Relaxed structures from a DFT study of interstitial Cu at the As core of the Lomer edge dislocation in GaAs (F-43m)

They can include metastable forms and reference structures, such as a clean host or a free molecule. Learned potentials proposed many of the starting structures, and made any amorphous part.

The defect in the dipole's cell (As280CuGa280, net moment 0.5 μB), relaxed in r2SCAN:
561
Lattice="19.9079 -20.1493 -2.0116 19.9108 20.1493 1.9971 0 0 16.0337" pbc="T T T"
Ga 19.96 -18 -0.005
As 22.052 -16.562 -0.007
As 18.086 -16.503 -0.006
Ga 24.442 -12.281 -0.007
Ga 20.45 -12.248 -0.007
Ga 16.551 -12.146 -0.007
Ga 12.634 -11.984 -0.006
As 26.517 -10.881 -0.005
As 18.536 -10.756 -0.007
As 22.461 -10.811 -0.008
As 10.618 -10.677 -0.004
As 14.641 -10.681 -0.007
Ga 8.629 -6.678 -0.001
Ga 12.601 -6.678 -0.006
Ga 16.504 -6.567 -0.007
Ga 20.376 -6.478 -0.008
Ga 24.394 -6.464 -0.01
Ga 28.504 -6.364 0.006
Ga 32.589 -6.4 -0.013
As 10.617 -5.367 -0.002
As 6.725 -5.228 0
As 14.507 -5.228 -0.004
As 18.358 -5.039 -0.006
As 22.319 -5.027 -0.006
As 26.359 -4.969 -0.007
As 34.711 -4.985 -0.004
As 30.569 -4.887 0.047
Ga 9.392 -1.244 -0.002
Ga 11.825 -1.246 0
Ga 5.555 -0.823 0.001
Ga 15.663 -0.823 -0.003
Ga 1.551 -0.741 0.001
Ga 19.667 -0.739 -0.006
Ga 23.677 -0.692 -0.011
Ga 37.344 -0.695 -0.012
Ga 27.619 -0.554 -0.014
Ga 33.3 -0.628 0.008
Ga 30.374 -1.95 0.529
As 19.568 -19.399 2
Ga 18.301 -15.091 1.999
Ga 22.267 -15.139 1.998
As 20.337 -13.669 1.997
As 24.353 -13.736 1.997
As 16.477 -13.522 1.998
Ga 18.54 -9.363 1.997
Ga 22.468 -9.364 1.996
Ga 26.517 -9.385 2
Ga 10.617 -9.335 2
Ga 14.634 -9.336 1.997
As 8.609 -8.019 2.003
As 12.628 -8.019 1.999
As 16.584 -7.935 1.998
As 20.477 -7.901 1.997
As 24.473 -7.926 1.995
As 28.523 -7.872 2.006
Ga 10.609 -4.036 2.002
Ga 6.842 -3.868 2.005
Ga 14.381 -3.867 1.999
Cu 31.185 -3.721 2.038
Ga 18.146 -3.628 1.998
Ga 22.096 -3.593 1.996
Ga 26.156 -3.495 1.986
Ga 34.922 -3.533 2.005
As 8.789 -2.518 2.001
As 12.435 -2.519 2.006
As 5.125 -2.215 2.005
As 16.1 -2.213 2.001
As 20.022 -2.142 1.998
As 23.999 -2.107 1.993
As 37.05 -2.115 1.995
As 32.963 -2.041 2.02
As 28.043 -1.934 1.968
Ga 8.187 1.909 2.004
Ga 13.033 1.908 2.006
Ga 4.061 2.099 2.006
Ga 17.161 2.099 2.003
Ga 21.171 2.152 2.001
Ga 25.091 2.238 2.007
Ga 35.941 2.215 1.996
Ga 28.789 2.673 1.987
Ga 32.254 2.665 1.988
As 10.613 3.106 2.006
As 6.246 3.467 2.004
As 14.978 3.463 2.007
As 19.08 3.586 2.004
As 23.039 3.659 2.001
As 26.767 3.933 1.994
As 34.278 3.924 1.992
As 30.525 4.271 1.991
Ga 8.605 7.723 2.006
Ga 12.631 7.72 2.006
Ga 16.702 7.862 2.006
Ga 20.692 7.901 2.002
Ga 24.593 8.005 1.998
Ga 28.512 8.165 1.993
As 10.619 9.243 2.008
As 14.631 9.26 2.008
As 18.682 9.333 2.004
As 22.607 9.392 2
As 26.505 9.468 1.997
Ga 24.64 13.58 1.999
Ga 16.766 13.674 2.003
Ga 20.773 13.667 2.001
As 18.831 15.118 2.003
As 22.787 15.108 2
Ga 19.958 -18.001 4.005
As 22.051 -16.563 4.002
As 18.084 -16.504 4.005
Ga 24.442 -12.281 4.001
Ga 20.451 -12.247 4.001
Ga 16.55 -12.146 4.002
Ga 12.634 -11.984 4.002
As 26.517 -10.882 4.003
As 18.536 -10.756 4.001
As 22.461 -10.811 4
As 10.619 -10.676 4.004
As 14.641 -10.681 4.002
Ga 8.629 -6.678 4.008
Ga 12.602 -6.678 4.003
Ga 16.506 -6.567 4.002
Ga 20.379 -6.477 4.001
Ga 24.402 -6.459 3.997
Ga 28.533 -6.358 4.007
As 10.617 -5.367 4.006
As 6.725 -5.228 4.009
As 14.508 -5.227 4.005
As 18.36 -5.039 4.002
As 22.323 -5.027 3.998
As 26.376 -4.971 3.984
As 34.704 -4.997 4.005
As 30.58 -4.889 3.979
Ga 9.394 -1.243 4.007
Ga 11.826 -1.245 4.009
Ga 5.555 -0.823 4.01
Ga 15.668 -0.823 4.006
Ga 1.55 -0.741 4.012
Ga 19.677 -0.739 4.005
Ga 23.706 -0.691 4
Ga 37.34 -0.695 4.001
Ga 27.739 -0.594 3.98
Ga 33.281 -0.628 4.003
As 7.75 0.526 4.008
As 13.475 0.524 4.01
As 3.684 0.696 4.01
As 17.542 0.696 4.007
As 21.566 0.753 4.004
As 35.457 0.834 4.003
As 25.572 0.855 4.01
As 29.272 1.332 3.991
As 31.768 1.318 3.988
Ga 10.615 4.636 4.01
Ga 6.409 4.911 4.009
Ga 14.819 4.908 4.011
Ga 18.872 5.008 4.008
Ga 22.835 5.065 4.007
Ga 26.679 5.302 3.999
Ga 34.374 5.298 3.995
Ga 30.528 5.569 3.995
As 8.584 6.215 4.01
As 12.647 6.213 4.011
As 16.787 6.407 4.011
As 20.801 6.481 4.008
As 24.664 6.63 4.002
As 28.519 6.833 3.998
As 32.537 6.833 3.995
Ga 10.628 10.755 4.012
Ga 14.638 10.753 4.014
Ga 18.682 10.779 4.009
Ga 22.607 10.785 4.005
Ga 26.512 10.813 4.002
As 16.68 12.215 4.01
As 20.67 12.244 4.006
As 24.562 12.212 4.003
As 12.644 12.269 4.026
Ga 19.048 16.549 4.007
Ga 22.992 16.52 4.004
As 21.116 18.004 4.004
Ga 32.565 -6.401 4.052
As 19.556 -19.403 6.007
Ga 18.301 -15.092 6.007
Ga 22.266 -15.14 6.006
As 20.336 -13.669 6.005
As 24.352 -13.737 6.005
As 16.477 -13.523 6.006
Ga 18.539 -9.363 6.006
Ga 22.467 -9.364 6.003
Ga 26.513 -9.391 6.009
Ga 10.618 -9.334 6.008
Ga 14.634 -9.336 6.005
As 8.609 -8.019 6.012
As 12.629 -8.019 6.007
As 16.584 -7.935 6.007
As 20.477 -7.901 6.005
As 24.472 -7.927 6.001
As 28.514 -7.877 6.005
Ga 10.61 -4.035 6.01
Ga 6.838 -3.867 6.014
Ga 14.387 -3.866 6.008
Ga 18.163 -3.626 6.006
Ga 22.135 -3.595 6.001
Ga 26.234 -3.517 5.986
Ga 34.836 -3.529 5.996
Ga 30.549 -3.427 5.965
As 8.787 -2.519 6.01
As 12.438 -2.52 6.014
As 5.118 -2.216 6.013
As 16.111 -2.215 6.009
As 20.047 -2.146 6.006
As 24.058 -2.115 5.999
As 36.999 -2.119 6.001
As 28.225 -2.022 5.968
As 32.839 -2.035 5.997
Ga 8.186 1.909 6.013
Ga 13.036 1.907 6.014
Ga 4.06 2.099 6.015
Ga 17.166 2.098 6.012
Ga 21.18 2.149 6.009
Ga 25.103 2.223 6.012
Ga 35.939 2.212 6.004
Ga 28.793 2.672 5.992
Ga 32.258 2.664 5.988
As 10.614 3.106 6.014
As 6.245 3.466 6.012
As 14.982 3.462 6.015
As 19.087 3.583 6.012
As 23.05 3.652 6.012
As 26.769 3.93 6.003
As 34.28 3.925 5.999
As 30.528 4.269 5.998
Ga 8.606 7.723 6.015
Ga 12.631 7.72 6.017
Ga 16.704 7.861 6.015
Ga 20.693 7.901 6.012
Ga 24.594 8.005 6.007
Ga 28.513 8.166 6.002
As 10.619 9.243 6.016
As 14.632 9.258 6.018
As 18.683 9.333 6.014
As 22.608 9.392 6.009
As 26.506 9.468 6.006
Ga 24.641 13.581 6.008
Ga 16.766 13.674 6.018
Ga 20.774 13.668 6.011
As 18.83 15.117 6.01
As 22.787 15.108 6.008
Ga 19.954 -18.003 8.01
As 22.048 -16.564 8.009
As 18.079 -16.508 8.009
Ga 24.439 -12.284 8.01
Ga 20.45 -12.247 8.008
Ga 16.55 -12.146 8.009
Ga 12.635 -11.983 8.011
As 26.514 -10.886 8.011
As 18.535 -10.757 8.01
As 22.46 -10.811 8.007
As 10.619 -10.675 8.013
As 14.641 -10.681 8.01
Ga 8.628 -6.677 8.017
Ga 12.601 -6.677 8.011
Ga 16.506 -6.566 8.01
Ga 20.378 -6.477 8.008
Ga 24.39 -6.466 8.005
Ga 28.476 -6.382 8.01
Ga 32.577 -6.386 8.016
As 10.617 -5.367 8.015
As 6.723 -5.228 8.017
As 14.508 -5.227 8.013
As 18.361 -5.038 8.01
As 22.324 -5.026 8.007
As 26.363 -4.972 7.999
As 34.692 -4.98 8.008
As 30.525 -4.857 8.017
Ga 9.394 -1.243 8.015
Ga 11.828 -1.245 8.017
Ga 5.55 -0.824 8.018
Ga 15.675 -0.824 8.013
Ga 1.54 -0.743 8.019
Ga 19.692 -0.742 8.011
Ga 23.732 -0.699 8.004
Ga 37.323 -0.701 8.005
Ga 27.825 -0.639 7.981
Ga 33.233 -0.636 7.999
As 7.747 0.525 8.015
As 13.479 0.522 8.018
As 3.677 0.695 8.018
As 17.552 0.693 8.014
As 21.585 0.747 8.01
As 25.621 0.823 8.002
As 35.433 0.82 8.003
As 29.28 1.336 8
As 31.77 1.334 8
Ga 10.615 4.635 8.019
Ga 6.408 4.911 8.017
Ga 14.821 4.907 8.019
Ga 18.875 5.006 8.016
Ga 22.839 5.062 8.014
Ga 26.682 5.302 8.005
Ga 34.373 5.297 8.002
Ga 30.53 5.567 8.003
As 8.584 6.213 8.018
As 12.648 6.211 8.02
As 16.789 6.405 8.02
As 20.804 6.479 8.016
As 24.666 6.629 8.01
As 28.521 6.833 8.006
As 32.537 6.833 8.004
Ga 10.619 10.746 8.026
Ga 14.648 10.736 8.033
Ga 18.683 10.778 8.018
Ga 22.607 10.785 8.013
Ga 26.513 10.814 8.01
As 12.651 12.238 8.044
As 16.68 12.21 8.02
As 20.67 12.244 8.015
As 24.563 12.213 8.012
Ga 22.979 16.521 8.012
Ga 19.014 16.551 8.012
As 21.096 18.001 8.012
As 19.559 -19.402 10.015
Ga 18.3 -15.093 10.011
Ga 22.264 -15.141 10.013
As 20.335 -13.67 10.012
As 24.351 -13.739 10.013
As 16.477 -13.522 10.014
Ga 18.538 -9.363 10.013
Ga 22.464 -9.367 10.011
Ga 26.506 -9.394 10.015
Ga 10.617 -9.335 10.017
Ga 14.633 -9.336 10.014
As 8.608 -8.019 10.02
As 12.628 -8.019 10.016
As 16.583 -7.935 10.014
As 20.476 -7.901 10.013
As 24.469 -7.928 10.01
As 28.512 -7.876 10.018
Ga 10.61 -4.035 10.019
Ga 6.837 -3.866 10.022
Ga 14.387 -3.866 10.016
Ga 18.164 -3.626 10.014
Ga 22.137 -3.596 10.012
Ga 26.228 -3.524 10.007
Ga 34.826 -3.527 10.013
Ga 30.524 -3.372 10.018
As 8.787 -2.518 10.017
As 12.438 -2.519 10.022
As 5.115 -2.216 10.021
As 16.112 -2.215 10.018
As 20.05 -2.146 10.015
As 24.061 -2.115 10.011
As 36.99 -2.119 10.011
As 28.22 -2.02 10.005
As 32.829 -2.026 10.013
Ga 8.185 1.907 10.02
Ga 13.038 1.906 10.021
Ga 4.057 2.098 10.022
Ga 17.17 2.096 10.018
Ga 21.186 2.146 10.013
Ga 25.12 2.209 10.003
Ga 35.93 2.205 10.005
Ga 28.793 2.67 10.009
Ga 32.259 2.668 10.009
As 10.613 3.103 10.022
As 6.243 3.465 10.02
As 14.984 3.46 10.023
As 19.091 3.58 10.019
As 23.06 3.644 10.012
As 26.771 3.93 10.008
As 34.281 3.926 10.008
As 30.527 4.269 10.008
Ga 8.602 7.718 10.025
Ga 12.629 7.715 10.026
Ga 16.706 7.855 10.027
Ga 20.692 7.902 10.018
Ga 24.595 8.006 10.013
Ga 28.514 8.167 10.01
As 10.616 9.238 10.027
As 14.634 9.249 10.033
As 18.682 9.332 10.021
As 22.608 9.392 10.016
As 26.507 9.469 10.014
Ga 24.637 13.582 10.016
Ga 16.758 13.676 10.021
Ga 20.767 13.67 10.018
As 18.82 15.119 10.018
As 22.782 15.108 10.016
Ga 19.958 -18.001 12.018
As 22.051 -16.563 12.018
As 18.085 -16.503 12.016
Ga 24.439 -12.284 12.017
Ga 20.449 -12.249 12.016
Ga 16.55 -12.146 12.018
Ga 12.634 -11.984 12.019
As 26.514 -10.885 12.02
As 18.535 -10.757 12.018
As 22.459 -10.812 12.016
As 10.618 -10.677 12.021
As 14.64 -10.681 12.018
Ga 8.627 -6.677 12.025
Ga 12.601 -6.678 12.019
Ga 16.505 -6.566 12.018
Ga 20.375 -6.478 12.017
Ga 24.384 -6.47 12.015
Ga 28.471 -6.379 12.025
Ga 32.578 -6.381 12.027
As 10.616 -5.367 12.023
As 6.723 -5.228 12.025
As 14.507 -5.227 12.021
As 18.359 -5.038 12.019
As 22.32 -5.027 12.018
As 26.354 -4.975 12.016
As 34.696 -4.981 12.02
As 30.521 -4.851 12.026
Ga 9.393 -1.243 12.023
Ga 11.827 -1.245 12.025
Ga 5.55 -0.824 12.026
Ga 15.672 -0.824 12.022
Ga 1.541 -0.743 12.026
Ga 19.686 -0.742 12.019
Ga 23.721 -0.696 12.016
Ga 37.327 -0.7 12.014
Ga 27.792 -0.622 12.011
Ga 33.25 -0.627 12.017
As 7.747 0.525 12.024
As 13.477 0.523 12.027
As 3.678 0.695 12.026
As 17.548 0.694 12.023
As 21.577 0.749 12.018
As 25.601 0.835 12.01
As 35.441 0.826 12.012
As 29.276 1.335 12.015
As 31.768 1.332 12.015
Ga 10.613 4.632 12.026
Ga 6.407 4.909 12.025
Ga 14.82 4.905 12.026
Ga 18.875 5.003 12.022
Ga 22.835 5.065 12.009
Ga 26.681 5.304 12.011
Ga 34.373 5.298 12.013
Ga 30.529 5.568 12.012
As 8.582 6.21 12.027
As 12.646 6.208 12.028
As 16.79 6.4 12.027
As 20.801 6.48 12.019
As 24.665 6.63 12.015
As 28.521 6.834 12.013
As 32.537 6.833 12.011
Ga 10.616 10.747 12.03
Ga 14.638 10.751 12.03
Ga 18.68 10.778 12.024
Ga 22.605 10.786 12.02
Ga 26.511 10.814 12.018
As 16.676 12.215 12.025
As 20.666 12.245 12.022
As 24.561 12.213 12.02
As 12.631 12.27 12.034
Ga 22.976 16.521 12.021
Ga 19.007 16.551 12.022
As 21.091 18.001 12.02
As 19.57 -19.399 14.024
Ga 18.301 -15.092 14.022
Ga 22.266 -15.14 14.022
As 20.336 -13.67 14.021
As 24.352 -13.737 14.022
As 16.477 -13.522 14.023
Ga 18.538 -9.363 14.021
Ga 22.465 -9.367 14.02
Ga 26.51 -9.39 14.023
Ga 10.617 -9.335 14.025
Ga 14.633 -9.336 14.022
As 8.608 -8.02 14.028
As 12.627 -8.02 14.024
As 16.583 -7.936 14.022
As 20.475 -7.902 14.021
As 24.469 -7.929 14.021
As 28.514 -7.872 14.032
Ga 10.609 -4.036 14.027
Ga 6.838 -3.867 14.03
Ga 14.384 -3.867 14.024
Ga 18.156 -3.627 14.024
Ga 22.12 -3.597 14.024
Ga 26.198 -3.516 14.02
Ga 34.853 -3.527 14.025
As 8.787 -2.518 14.026
As 12.436 -2.519 14.031
As 5.118 -2.215 14.03
As 16.106 -2.214 14.027
As 20.038 -2.145 14.025
As 24.035 -2.11 14.023
As 37.008 -2.116 14.021
As 28.158 -1.997 14.026
As 32.87 -2.025 14.021
Ga 8.185 1.908 14.028
Ga 13.034 1.906 14.03
Ga 4.06 2.099 14.03
Ga 17.163 2.097 14.026
Ga 21.173 2.15 14.02
Ga 25.085 2.245 13.991
Ga 35.941 2.215 14.013
Ga 28.788 2.675 14.022
Ga 32.257 2.667 14.023
As 10.612 3.104 14.03
As 6.244 3.465 14.029
As 14.979 3.461 14.031
As 19.082 3.583 14.027
As 23.036 3.662 14.014
As 26.766 3.935 14.014
As 34.28 3.926 14.017
As 30.526 4.27 14.017
Ga 8.602 7.719 14.031
Ga 12.629 7.716 14.031
Ga 16.705 7.857 14.028
Ga 20.693 7.9 14.024
Ga 24.593 8.005 14.02
Ga 28.512 8.165 14.019
As 10.616 9.241 14.033
As 14.631 9.254 14.029
As 18.682 9.332 14.028
As 22.607 9.392 14.024
As 26.505 9.468 14.021
Ga 24.637 13.581 14.024
Ga 16.761 13.674 14.029
Ga 20.767 13.669 14.026
As 18.822 15.119 14.028
As 22.782 15.108 14.025
Ga 30.547 -3.385 14.063
As 7.749 0.526 16.032
As 13.472 0.524 16.035
As 3.684 0.696 16.034
As 17.536 0.697 16.031
As 21.552 0.756 16.027
As 35.464 0.839 16.02
As 25.514 0.889 16.003
As 29.255 1.328 16.018
As 31.766 1.32 16.022
Ga 10.614 4.635 16.035
Ga 6.408 4.91 16.034
Ga 14.819 4.907 16.035
Ga 18.871 5.007 16.032
Ga 22.835 5.066 16.026
Ga 26.676 5.302 16.022
Ga 34.374 5.297 16.022
Ga 30.528 5.569 16.021
As 8.583 6.214 16.036
As 12.646 6.211 16.036
As 16.786 6.406 16.035
As 20.8 6.481 16.03
As 24.663 6.631 16.025
As 28.518 6.832 16.023
As 32.537 6.832 16.02
Ga 10.618 10.749 16.037
Ga 14.645 10.743 16.03
Ga 18.683 10.777 16.032
Ga 22.607 10.784 16.028
Ga 26.512 10.813 16.026
As 16.68 12.212 16.033
As 20.669 12.244 16.03
As 24.562 12.212 16.027
As 12.645 12.254 16.031
Ga 22.981 16.521 16.029
Ga 19.02 16.55 16.033
As 21.099 18.002 16.029
